Relaxed crystal structures

K2LiIrF6 (Fm-3m), relaxed in r2SCAN:
{"group": "Fm-3m", "cell": {"a": 8.062}, "sites": [["K", "8c", 0.25, 0.25, 0.25], ["Li", "4a", 0, 0, 0], ["Ir", "4b", 0.5, 0.5, 0.5], ["F", "24e", 0.2503, 0, 0]]}

K2FeVF6 (Fm-3m), relaxed in r2SCAN:
{"group": "Fm-3m", "cell": {"a": 8.228}, "sites": [["K", "8c", 0.25, 0.25, 0.25], ["Fe", "4a", 0, 0, 0], ["V", "4b", 0.5, 0.5, 0.5], ["F", "24e", 0.25, 0, 0]]}

K2CdNiF6 (Fm-3m), relaxed in r2SCAN:
{"group": "Fm-3m", "cell": {"a": 8.373}, "sites": [["K", "8c", 0.25, 0.25, 0.25], ["Cd", "4a", 0, 0, 0], ["Ni", "4b", 0.5, 0.5, 0.5], ["F", "24e", 0.2621, 0, 0]]}

K2ZnMnF6 (Fm-3m), relaxed in r2SCAN:
{"group": "Fm-3m", "cell": {"a": 8.226}, "sites": [["K", "8c", 0.25, 0.25, 0.25], ["Mn", "4a", 0, 0, 0], ["Zn", "4b", 0.5, 0.5, 0.5], ["F", "24e", 0.2541, 0, 0]]}

K2MgNbF6 (Fm-3m), relaxed in r2SCAN:
{"group": "Fm-3m", "cell": {"a": 8.335}, "sites": [["K", "8c", 0.25, 0.25, 0.25], ["Mg", "4a", 0, 0, 0], ["Nb", "4b", 0.5, 0.5, 0.5], ["F", "24e", 0.2362, 0, 0]]}

K2CoMnF6 (Fm-3m), relaxed in r2SCAN:
{"group": "Fm-3m", "cell": {"a": 8.222}, "sites": [["K", "8c", 0.25, 0.25, 0.25], ["Mn", "4a", 0, 0, 0], ["Co", "4b", 0.5, 0.5, 0.5], ["F", "24e", 0.2531, 0, 0]]}
